Relaxed structures: F-43m ZnSe(110) on I-42d CuInSe2(110)

2 cells of ZnSe(110) on 1 of CuInSe2(110), with [1-12] along [1-11]; the film is strained by +2.9% and +2.5% in the plane and −1.7% along its normal. The learned potential PET-MAD placed the film on the substrate, for up to three pairs of terminations. DFT then relaxed up to 6 Å on each side of the interface, with the rest of the substrate held and the rest of the film rigid, and the same atoms of each slab alone.

The interface (11 Cu, 11 In, 42 Se and 20 Zn atoms), relaxed in r2SCAN+rVV10:
84
Lattice="7.1032 0 0 -2.3901 6.689 0 0 0 53.76" pbc="T T F"
Se 2.552 0.927 6.674
Se 4.715 4.078 6.84
In -1.908 6.515 7.545
Cu 2.667 3.074 7.562
Cu 3.309 0.126 8.783
Se 1.193 4.343 8.886
In 5.916 3.265 8.987
Se 5.732 0.689 9.118
Se 2.285 0.762 10.886
In 2.359 3.377 11.01
Cu 4.705 6.684 10.993
Se 4.801 4.273 11.144
Se 5.988 0.937 12.934
In 3.552 0 13.058
Cu -1.195 3.345 13.058
Se 1.099 4.08 13.181
Se 4.65 4.08 14.98
In 0 0 15.104
Cu 2.357 3.345 15.104
Se 2.436 0.937 15.227
Se 1.241 4.282 17.026
Cu 3.552 0 17.149
In -1.195 3.345 17.149
Se 5.845 0.735 17.273
Se 2.294 0.735 19.071
Cu 0 0 19.195
In 2.357 3.345 19.195
Se 4.793 4.282 19.319
Se 5.988 0.937 21.117
In 3.552 0 21.241
Cu -1.195 3.345 21.241
Se 1.099 4.08 21.364
Se 4.642 4.083 23.153
In 0.004 0.005 23.282
Cu 2.352 3.335 23.282
Se 2.44 0.933 23.411
Se 1.241 4.296 25.192
In -1.179 3.328 25.29
Cu 3.54 0.018 25.355
Se 5.842 0.733 25.445
Se 2.321 0.702 27.303
In 2.322 3.272 27.331
Cu 0.006 0.088 27.399
Se 4.738 4.33 27.42
Zn 3.54 0.116 29.33
Se 5.866 0.875 29.299
Zn 5.848 3.303 29.395
Se 1.057 4.273 29.411
Zn 7.032 0.066 31.275
Se 2.277 0.9 31.296
Zn 2.323 3.369 31.343
Se 4.632 4.258 31.304
Zn 3.498 0.054 33.256
Se 5.829 0.906 33.257
Zn 5.848 3.386 33.26
Se 1.076 4.255 33.264
Zn 7.042 0.05 35.214
Se 2.275 0.906 35.213
Zn 2.295 3.394 35.214
Se 4.632 4.25 35.213
Zn 3.49 0.05 37.176
Se 5.827 0.906 37.176
Zn 5.847 3.394 37.176
Se 1.08 4.25 37.176
Zn 7.042 0.05 39.139
Se 2.275 0.906 39.138
Zn 2.295 3.394 39.139
Se 4.632 4.25 39.138
Zn 3.49 0.05 41.101
Se 5.827 0.906 41.1
Zn 5.847 3.394 41.101
Se 1.08 4.25 41.1
Zn 7.051 0.046 43.039
Zn 2.304 3.391 43.039
Se 2.289 0.897 43.073
Se 4.645 4.242 43.073
Se 5.828 0.904 45.017
Se 1.082 4.249 45.017
Zn 3.493 0.05 45.084
Zn 5.85 3.395 45.084
Zn 2.64 3.148 46.487
Zn -2.107 6.492 46.487
Se 2.363 0.842 47.093
Se 4.719 4.186 47.093

The strained slab of F-43m ZnSe(110) alone (20 Se and 20 Zn atoms), relaxed in r2SCAN+rVV10:
40
Lattice="7.1032 0 0 -2.3901 6.689 0 0 0 32" pbc="T T F"
Se 5.917 0.839 7.065
Se 1.17 4.184 7.065
Zn -0.91 3.145 7.67
Zn 1.447 6.49 7.67
Zn 7.047 0.047 9.072
Se 2.279 0.902 9.14
Zn 2.3 3.392 9.072
Se 4.635 4.247 9.14
Zn 3.502 0.043 11.117
Se 5.842 0.895 11.085
Zn 5.858 3.388 11.117
Se 1.096 4.239 11.085
Zn 7.043 0.048 13.057
Se 2.277 0.904 13.056
Zn 2.297 3.393 13.057
Se 4.633 4.248 13.056
Zn 3.492 0.048 15.019
Se 5.828 0.904 15.018
Zn 5.848 3.393 15.019
Se 1.082 4.248 15.018
Zn 7.043 0.048 16.982
Se 2.277 0.904 16.981
Zn 2.297 3.393 16.982
Se 4.633 4.248 16.981
Zn 3.492 0.048 18.944
Se 5.828 0.904 18.943
Zn 5.848 3.393 18.944
Se 1.082 4.248 18.943
Zn 7.053 0.044 20.882
Se 2.29 0.896 20.916
Zn 2.306 3.389 20.882
Se 4.647 4.24 20.916
Zn 3.495 0.048 22.927
Se 5.83 0.902 22.86
Zn 5.851 3.393 22.927
Se 1.083 4.247 22.86
Zn 2.641 3.146 24.33
Zn -2.106 6.49 24.33
Se 2.364 0.84 24.935
Se 4.721 4.184 24.935
